Relaxed structures: Pm-3m VTc(110) on Fm-3m Cu(110)

2 cells of VTc(110) on 3 of Cu(110), with [1-10] along [1-1-2]; the film is strained by +2.9% and +2.9% in the plane and −2.2% along its normal. The learned potential PET-MAD placed the film on the substrate, for up to three pairs of terminations. DFT then relaxed up to 6 Å on each side of the interface, with the rest of the substrate held and the rest of the film rigid, and the same atoms of each slab alone.

The interface (30 Cu, 12 Tc and 12 V atoms), relaxed in r2SCAN+rVV10:
54
Lattice="2.5239 3.5694 0 -5.0479 3.5694 0 0 0 38.4" pbc="T T F"
Cu -1.258 1.783 7.608
Cu -3.782 5.352 7.608
Cu -1.258 5.352 7.608
Cu -5.044 3.568 8.743
Cu -2.52 3.568 8.743
Cu 0.004 3.568 8.743
Cu -1.257 1.785 10.041
Cu -3.781 5.354 10.041
Cu -1.257 5.354 10.041
Cu -5.046 3.569 11.276
Cu -2.523 3.569 11.276
Cu 0.001 3.569 11.276
Cu -1.262 1.785 12.514
Cu 1.262 1.785 12.514
Cu -1.262 5.354 12.514
Cu -2.528 3.575 13.766
Cu -0.006 3.575 13.768
Cu 2.522 3.568 13.766
Cu -1.273 1.785 15.024
Cu 1.251 1.797 15.023
Cu -1.266 5.359 15.044
Cu -0.003 0.015 16.259
Cu -2.534 3.579 16.255
Cu -0.024 3.569 16.281
Cu -1.316 1.78 17.543
Cu -3.767 5.377 17.546
Cu -1.282 5.372 17.622
Cu -0.04 0.117 18.71
Cu -2.528 3.577 18.694
Cu -0.017 3.473 18.756
Tc -1.334 1.531 20.559
V 1.291 2.216 20.576
Tc -3.831 3.197 20.781
V -1.257 4.161 20.765
V -0.054 0.551 22.655
V -2.533 2.34 22.731
Tc -0.007 3.226 22.672
Tc -2.563 5.002 22.73
Tc -1.292 1.446 24.763
V 1.238 2.324 24.76
Tc -3.821 3.225 24.779
V -1.281 4.117 24.786
V -0.027 0.548 26.834
V -2.551 2.333 26.834
Tc -0.026 3.224 26.838
Tc -2.55 5.009 26.838
Tc -1.288 1.44 28.896
V 1.238 2.333 28.936
Tc -3.812 3.225 28.896
V -1.286 4.117 28.936
V -0.021 0.546 30.879
V -2.545 2.331 30.879
Tc -0.021 3.226 30.87
Tc -2.545 5.011 30.87

The strained slab of Pm-3m VTc(110) alone (12 Tc and 12 V atoms), relaxed in r2SCAN+rVV10:
24
Lattice="2.5239 3.5694 0 -5.0479 3.5694 0 0 0 24" pbc="T T F"
Tc -1.294 1.458 6.908
V 1.23 2.349 6.918
Tc -3.818 3.243 6.908
V -1.294 4.133 6.918
V -0.033 0.566 8.857
V -2.557 2.35 8.857
Tc -0.033 3.242 8.874
Tc -2.557 5.027 8.874
Tc -1.296 1.458 10.948
Tc -3.819 3.242 10.948
V 1.229 2.35 10.962
V -1.295 4.134 10.962
V -0.034 0.566 13.019
V -2.558 2.351 13.019
Tc -0.033 3.242 13.024
Tc -2.557 5.027 13.024
Tc -1.294 1.458 15.082
V 1.231 2.35 15.122
Tc -3.818 3.243 15.082
V -1.293 4.135 15.122
V -0.027 0.564 17.064
V -2.551 2.349 17.064
Tc -0.028 3.244 17.056
Tc -2.552 5.029 17.056
